Relaxed point defects in Bi2S3O12 (C2/c)

Each is one defect in a periodic cell, named by the atoms that it adds and removes. Nearby atoms may have rearranged, and its site needn't be the most stable one. Unless it was free, the lattice is the bulk crystal's, which may come from another functional.

One Bi vacancy (Bi11O72S18, net moment 1 μB), relaxed in r2SCAN:
101
Lattice="-1.6658 -6.8071 8.1865 -7.0466 -3.4035 -8.1811 1.6658 -13.6141 -8.1865" pbc="T T T"
O -4.741 -16.447 -14.148
O -5.87 -18.233 -13.084
Bi -3.756 -17.357 -12.187
O -3.862 -15.117 -11.678
O -1.835 -14.022 -10.899
O -3.997 -12.873 -10.907
S -3.3 -14.158 -10.72
O -5.359 -17.274 -10.369
O -5.382 -10.556 -10.221
S -6.597 -9.685 -10.139
O -2.718 -17.255 -9.795
O -2.764 -10.577 -9.631
O -3.5 -14.583 -9.309
O -6.579 -22.451 -9.109
O -6.521 -15.73 -8.993
O -0.872 -11.918 -8.884
O -6.478 -8.921 -8.896
Bi -0.705 -14.418 -8.674
Bi -4.444 -16.284 -7.909
O -4.509 -18.812 -7.816
Bi -4.439 -9.668 -7.74
O -4.649 -12.022 -7.501
O -4.679 -21.249 -7.343
O -1.982 -16.031 -7.15
O -2.019 -9.19 -7.139
S -4.106 -19.729 -6.777
O -4.847 -14.318 -6.81
O -2.661 -13.226 -6.791
O -4.929 -7.531 -6.819
S -4.125 -13.048 -6.592
O -2.864 -6.229 -6.595
O -6.15 -16.742 -6.249
O -0.131 -13.212 -6.187
O -6.237 -9.91 -6.204
S -4.229 -6.456 -6.15
S -7.439 -17.462 -6.136
S 1.161 -13.968 -6.102
S -7.436 -10.773 -6.142
O -5.034 -5.284 -5.978
S -2.122 -16.469 -5.717
S -2.096 -9.591 -5.686
O -3.553 -16.923 -5.641
O -4.752 -19.608 -5.492
O -1.355 -10.856 -5.512
O -3.571 -9.837 -5.504
O -1.214 -17.594 -5.449
O -4.271 -12.648 -5.163
O -7.334 -11.598 -4.937
O -7.432 -18.112 -4.805
O -1.875 -15.364 -4.8
O -1.582 -8.556 -4.822
Bi -1.743 -12.897 -4.584
O -3.875 -6.981 -4.629
Bi -1.363 -5.916 -4.45
Bi -5.366 -17.652 -3.675
O -5.601 -8.461 -3.651
Bi -5.401 -10.944 -3.521
O -5.349 -15.275 -3.395
S -4.843 -7.281 -3.323
O 0.178 -12.277 -3.246
O 0.419 -5.386 -3.157
O -5.644 -6.099 -3.137
O -2.826 -18.04 -3.034
O -2.773 -11.189 -3.023
O -2.734 -4.604 -3.002
O -5.682 -13.017 -2.655
O -3.433 -13.989 -2.63
S -4.896 -14.249 -2.455
O -3.791 -7.485 -2.355
S 0.411 -13.115 -2.058
O -7.118 -10.648 -2.098
O -0.736 -14.072 -1.964
S -8.266 -9.707 -2.043
O -0.796 -7.085 -2.003
S -2.96 -17.664 -1.59
S -2.952 -10.819 -1.586
S -2.959 -4.075 -1.617
O -4.399 -10.479 -1.46
O -2.176 -16.433 -1.355
O -2.079 -2.887 -1.416
O -2.12 -9.626 -1.284
O -5.032 -14.672 -1.035
O -2.574 -11.913 -0.695
O -2.684 -5.092 -0.617
Bi -2.454 -14.359 -0.464
Bi -2.532 -7.658 -0.239
O -5.588 -8.072 -0.126
O -0.526 -8.175 0.795
O -0.464 -1.127 0.81
O -0.581 -15.006 0.935
O -3.448 -9.132 1.246
O -4.324 -6.31 1.496
O -1.539 -13.092 1.978
O -1.637 -6.522 2.061
S -3.679 -9.52 2.659
O -2.807 -10.72 2.892
O -5.09 -9.84 2.85
O -3.234 -8.46 3.572
Bi -3.185 -6.091 3.765
O -1.288 -5.582 4.807
O -2.498 -7.152 6.085
